Relaxed surfaces of In2Na2Te3 (C2/m)

Miller indices refer to the conventional cell with roughly a = 7.6 Å, b = 13.2 Å, c = 9.4 Å, beta = 105.6°. A slab's termination, or an adsorbate's site, needn't be the most stable one. Unless it was free, the lattice is the bulk crystal's, which may come from another functional.

A (10-1) slab (16 In, 16 Na and 24 Te atoms), relaxed in r2SCAN with the first 28 atoms held:
56
Lattice="10.4525 0 0 0 13.3878 0 0 0 26.2575" pbc="T T F"
In 3.1 4.478 10.772
In 3.1 8.91 10.772
Te 4.662 2.155 11.304
Te 4.662 11.233 11.304
Na 1.898 0 11.448
Na 7.124 0 11.448
Na 7.124 4.354 11.448
Te 4.768 6.694 11.395
Na 7.124 9.034 11.448
Te 9.481 6.694 11.5
Te 9.587 2.155 11.591
Te 9.587 11.233 11.591
In 0.696 4.478 12.124
In 0.696 8.91 12.124
In 4.998 2.216 14.134
In 4.998 11.171 14.134
Te 6.56 4.539 14.666
Te 6.56 8.849 14.666
Te 6.666 0 14.757
Na 9.023 2.34 14.81
Na 3.796 6.694 14.81
Na 9.023 6.694 14.81
Na 9.023 11.048 14.81
Te 0.927 0 14.862
Te 1.032 4.539 14.953
Te 1.032 8.849 14.953
In 2.594 2.216 15.486
In 2.594 11.171 15.486
Te 2.932 0 7.938
Te 2.736 4.519 7.921
Te 2.736 8.868 7.921
In 1.194 2.184 7.971
In 1.194 11.204 7.971
Na 5.249 2.493 8.1
Te 7.593 4.52 8.12
Te 7.593 8.868 8.12
Na 5.249 10.895 8.1
Te 7.431 0 8.222
Na 5.334 6.694 8.305
Na 9.908 6.694 8.348
In 8.983 2.278 8.775
In 8.983 11.11 8.775
In 7.164 4.416 17.483
In 7.164 8.972 17.483
Na 6.239 0 17.909
Na 0.361 0 17.953
Te 8.716 6.694 18.036
Te 8.554 2.174 18.138
Te 8.554 11.214 18.138
Na 0.445 4.201 18.158
Na 0.445 9.187 18.158
Te 2.959 2.174 18.336
In 4.5 4.51 18.286
Te 2.763 6.694 18.319
In 4.5 8.878 18.286
Te 2.959 11.213 18.336

A (131) slab (16 In, 16 Na and 24 Te atoms), relaxed in r2SCAN with the first 28 atoms held:
56
Lattice="11.3705 0 0 5.2428 12.3074 0 0 0 26.2897" pbc="T T F"
In 4.557 4.09 10.794
In 6.323 8.202 10.772
Te 2.183 2.614 11.306
Te 5.775 10.943 11.329
Te 3.938 6.795 11.444
Na 14.041 9.812 11.382
Na 10.418 1.544 11.546
Te 9.151 4.561 11.484
Na 12.23 5.678 11.464
Na 9.166 11.832 11.464
Te 7.313 0.413 11.599
Te 10.906 8.742 11.622
In 8.531 7.265 12.134
In 6.766 3.154 12.156
In 1.948 2.791 14.134
In 5.425 10.987 14.156
Na 9.666 4.402 14.744
Te 12.771 5.532 14.691
Te 14.421 9.511 14.668
Na 7.855 0.267 14.826
Te 10.933 1.385 14.806
Na 4.791 6.421 14.826
Te 10.019 11.457 14.845
Na 11.286 8.441 14.907
Te 6.531 3.331 14.984
Te 8.181 7.31 14.961
In 4.156 1.855 15.495
In 7.634 10.051 15.518
Te 4.877 3.993 7.941
Te 6.507 8.15 7.908
In 5.497 1.277 7.989
In 8.939 9.506 7.993
Te 8.314 12.226 7.985
Te 11.843 5.812 8.116
Na 5.238 11.14 8.125
Te 10.193 1.722 8.157
Na 1.743 2.975 8.193
Te 13.629 9.906 8.169
Na 8.956 4.593 8.337
Na 3.402 6.874 8.256
In 7.968 0.31 8.794
In 11.348 8.388 8.812
In 12.117 5.635 17.496
In 13.979 9.864 17.478
Na 11.129 1.352 17.952
Na 10.555 11.378 18.034
Na 6.971 2.97 18.097
Te 9.892 4.223 18.133
Te 11.699 8.346 18.121
Te 8.241 0.134 18.174
Na 8.718 7.112 18.165
Te 3.837 1.952 18.348
In 3.217 4.668 18.3
Te 5.643 6.026 18.305
In 5.017 8.747 18.296
Te 7.449 10.102 18.382

A (021) slab (16 In, 16 Na and 24 Te atoms), relaxed in r2SCAN with the first 18 atoms held:
56
Lattice="11.3705 0 0 1.736 15.3451 0 0 0 25.6052" pbc="T T F"
Te 10.056 0.236 11.307
Te 10.924 7.909 11.307
In 6.34 7.051 11.834
In 7.208 14.723 11.834
Na 1.82 1.094 11.991
Na 2.688 8.766 11.991
Te 4.925 2.086 12.535
Te 5.793 9.759 12.535
Na 8.316 2.945 12.803
Na 9.184 10.617 12.803
Te 11.706 3.803 13.071
Te 12.574 11.475 13.071
Na 3.44 4.796 13.614
Na 4.308 12.468 13.614
In 11.159 6.511 13.771
In 12.027 14.184 13.771
Te 6.575 5.653 14.298
Te 7.443 13.326 14.298
Te 8.648 8.104 7.572
Te 7.444 0.484 7.679
Na 4.214 0.174 8.279
Na 11.42 9.245 8.448
Na 10.453 1.627 8.499
Te 2.092 2.349 8.835
In 7.688 10.393 8.811
In 6.784 2.925 8.918
Te 2.861 10.146 8.902
Te 9.965 11.767 9.689
Te 9.127 4.121 9.761
In 5.206 10.915 9.964
In 4.299 3.439 10.06
In 8.522 6.891 10.13
Na 0.903 5.028 10.175
Na 1.717 12.684 10.172
In 9.408 14.48 10.198
Te 4.843 13.694 10.609
Te 3.895 6.117 10.669
Te 2.234 7.445 14.936
Te 3.021 15.213 14.996
Na 4.412 0.878 15.433
Na 5.225 8.534 15.43
In 9.827 14.427 15.408
In 8.978 6.671 15.475
In 1.83 10.123 15.545
In 0.922 2.647 15.642
Te 8.372 9.441 15.844
Te 7.535 1.795 15.916
Te 3.267 3.416 16.703
In 10.716 10.636 16.687
In 9.811 3.168 16.794
Te 4.036 11.213 16.77
Na 7.046 11.935 17.106
Na 6.079 4.316 17.157
Na 1.915 13.387 17.326
Te 10.055 13.078 17.926
Te 8.852 5.458 18.033

A (11-1) slab (8 In, 8 Na and 12 Te atoms), relaxed in r2SCAN with the first 10 atoms held:
28
Lattice="7.7275 0 0 -2.5675 10.1323 0 0 0 26.8372" pbc="T T F"
Na 0.743 5.58 11.464
In -0.646 9.379 12.013
Te 3.316 3.691 12.323
Te 1.981 8.434 12.58
Na 5.799 1.469 13.419
Na 4.515 6.535 13.419
Te -0.679 4.637 14.257
Te -2.013 9.379 14.514
In 1.948 3.692 14.824
Na 0.559 7.491 15.373
Na 0.898 3.677 7.784
Te 3.266 1.79 8.23
Te 1.933 6.336 8.415
In 5.567 0.608 9.293
Na 4.323 4.612 9.371
In 3.223 8.066 10.022
Te -0.681 2.786 10.27
Te 5.842 7.266 10.584
In 1.95 1.711 10.773
In 1.993 1.203 16.038
Te 3.167 5.81 16.325
Te 4.627 0.175 16.39
In 5.811 4.995 16.867
In 6.019 2.296 17.469
Na 4.683 8.621 17.552
Te -0.63 6.878 18.338
Te 0.693 1.349 18.585
Na 1.315 4.522 18.56
